Relaxed structures: Pnma PbCl2(001) on P21 Te2O5(100)

1 cell of PbCl2(001) on 1 of Te2O5(100), with [010] along [010]; the film is strained by +4.4% and +3.5% in the plane and −3.2% along its normal. The learned potential PET-MAD placed the film on the substrate, for up to three pairs of terminations. DFT then relaxed up to 6 Å on each side of the interface, with the rest of the substrate held and the rest of the film rigid, and the same atoms of each slab alone.

The interface (16 Cl, 40 O, 8 Pb and 16 Te atoms), relaxed in r2SCAN+rVV10:
80
Lattice="4.6808 0 0 0 7.9026 0 0 0 51.84" pbc="T T F"
O 2.295 4.751 6.777
O 0.811 2.86 8.04
Te 1.845 4.409 8.468
O 2.746 6.081 9.01
Te 4.62 1.364 9.074
O 1.593 0.471 9.178
O 3.033 3.404 9.604
O 0.617 5 9.884
O 3.911 0.094 10.603
Te 2.284 7.048 10.6
O 0.459 2.379 10.651
Te 4.17 3.946 11.16
O 3.298 5.524 11.621
O 3.079 2.778 12.248
O 0.756 4.254 12.568
O 0.985 1.481 13.246
Te 1.836 3.074 13.685
O 2.779 4.661 14.187
Te 0.009 7.883 14.27
O 1.652 6.994 14.356
O 3.064 2.071 14.827
O 0.724 3.552 15.216
O 3.993 6.532 15.687
Te 2.35 5.642 15.772
O 0.438 0.962 15.856
Te 4.176 2.549 16.357
O 3.325 4.142 16.796
O 3.051 1.407 17.423
O 0.71 2.811 17.803
O 0.985 0.075 18.43
Te 1.836 1.668 18.869
O 2.779 3.255 19.37
O 1.652 5.588 19.539
Te 0.009 6.478 19.454
O 3.064 0.666 20.01
O 0.724 2.146 20.399
O 3.993 5.126 20.87
Te 2.35 4.237 20.956
O 0.438 7.459 21.039
Te 4.176 1.143 21.541
O 3.325 2.736 21.98
O 3.06 7.893 22.623
O 0.72 1.414 22.986
O 0.97 6.579 23.605
Te 1.831 0.262 24.067
O 2.778 1.841 24.575
Te 4.67 5.087 24.631
O 1.633 4.171 24.659
O 3.041 7.133 25.234
O 0.67 0.769 25.581
O 3.989 3.69 26.033
Te 2.302 2.872 26.124
O 0.477 6.045 26.22
Te 4.2 7.647 26.759
O 3.075 1.231 27.185
Cl 2.912 6.059 28.088
O 0.45 0.075 28.298
Pb 2.235 0.571 29.614
Cl 2.046 3.496 29.699
Cl 4.627 1.373 31.3
Pb 4.217 4.29 31.364
Cl 2.162 6.312 31.791
Cl 2.319 2.464 33.465
Pb 4.581 0.402 34.053
Cl 4.596 5.1 34.217
Cl 2.242 7.333 35.492
Pb 2.252 4.14 35.655
Cl 4.593 2.141 36.264
Cl 4.587 6.077 37.827
Pb 2.249 0.177 38.434
Cl 2.257 3.384 38.594
Cl 4.584 1.154 39.874
Pb 4.599 4.352 40.042
Cl 2.25 6.333 40.625
Cl 2.247 2.601 42.147
Pb 4.574 0.44 42.995
Cl 4.578 5.301 43.02
Pb 2.232 4.158 44.292
Cl 2.242 7.529 44.402
Cl 4.579 2.437 45.024

The strained slab of Pnma PbCl2(001) alone (16 Cl and 8 Pb atoms), relaxed in r2SCAN+rVV10:
24
Lattice="4.6808 0 0 0 7.9026 0 0 0 30.24" pbc="T T F"
Cl 4.549 6.209 7.139
Cl 2.204 3.402 7.775
Pb 2.203 0.027 7.871
Cl 4.547 1.175 9.145
Pb 4.537 4.215 9.178
Cl 2.212 6.382 10.019
Cl 2.211 2.222 11.542
Pb 4.538 0.244 12.13
Cl 4.552 4.942 12.294
Cl 2.199 7.175 13.569
Pb 2.208 3.982 13.732
Cl 4.549 1.983 14.34
Cl 4.543 5.919 15.904
Pb 2.206 0.018 16.511
Cl 2.213 3.226 16.671
Cl 4.541 0.996 17.951
Pb 4.555 4.193 18.119
Cl 2.206 6.175 18.702
Cl 2.203 2.443 20.224
Pb 4.531 0.282 21.072
Cl 4.534 5.143 21.097
Pb 2.189 3.999 22.369
Cl 2.198 7.371 22.479
Cl 4.536 2.278 23.101

The interface (16 Cl, 40 O, 8 Pb and 16 Te atoms), relaxed in r2SCAN+rVV10:
80
Lattice="4.6808 0 0 0 7.9026 0 0 0 51.2" pbc="T T F"
O 1.704 5.208 6.52
O 0.927 2.917 7.711
Te 1.797 4.562 8.178
Te 0.091 1.402 8.732
O 2.829 6.149 8.735
O 1.78 0.601 8.899
O 3.09 3.527 9.202
O 0.649 5.089 9.64
O 4.097 0.105 10.273
O 0.486 2.457 10.314
Te 2.425 7.148 10.317
Te 4.166 3.996 10.832
O 3.304 5.565 11.344
O 3.054 2.798 11.873
O 0.733 4.26 12.265
O 0.985 1.481 12.906
Te 1.836 3.074 13.345
O 2.779 4.661 13.846
Te 0.009 7.883 13.93
O 1.652 6.994 14.015
O 3.064 2.071 14.486
O 0.724 3.552 14.875
O 3.993 6.532 15.346
Te 2.35 5.642 15.432
O 0.438 0.962 15.515
Te 4.176 2.549 16.017
O 3.325 4.142 16.456
O 3.051 1.407 17.082
O 0.71 2.811 17.463
O 0.985 0.075 18.089
Te 1.836 1.668 18.528
O 2.779 3.255 19.03
Te 0.009 6.478 19.113
O 1.652 5.588 19.199
O 3.064 0.666 19.67
O 0.724 2.146 20.059
O 3.993 5.126 20.53
Te 2.35 4.237 20.615
O 0.438 7.459 20.699
Te 4.176 1.143 21.2
O 3.325 2.736 21.639
O 3.039 7.881 22.241
O 0.691 1.406 22.686
O 0.951 6.561 23.225
Te 1.83 0.219 23.699
O 2.821 1.736 24.241
Te 0.194 4.917 24.247
O 1.899 4.176 24.337
O 3.03 7.007 24.817
O 0.77 0.627 25.342
O 4.249 3.506 25.6
O 0.527 5.939 25.849
Te 2.535 2.785 25.862
Te 4.113 7.498 26.296
O 3.33 1.213 26.822
O 3.522 6.61 27.75
Cl 3.17 3.657 28.657
Cl 0.915 0.735 29.076
Pb 0.634 5.582 29.282
Pb 3.319 1.648 30.675
Cl 3.175 6.464 30.766
Cl 0.798 3.594 31.39
Cl 0.853 7.372 33.004
Pb 3.186 5.38 33.563
Cl 3.2 2.176 33.728
Cl 0.846 4.409 35.002
Pb 0.856 1.216 35.166
Cl 3.197 7.12 35.774
Cl 3.191 3.153 37.338
Pb 0.853 5.155 37.945
Cl 0.861 0.46 38.105
Cl 3.188 6.133 39.385
Pb 3.203 1.428 39.553
Cl 0.854 3.409 40.136
Cl 0.851 7.58 41.658
Cl 3.182 2.377 42.531
Pb 3.178 5.419 42.505
Pb 0.836 1.234 43.803
Cl 0.846 4.605 43.913
Cl 3.183 7.415 44.535
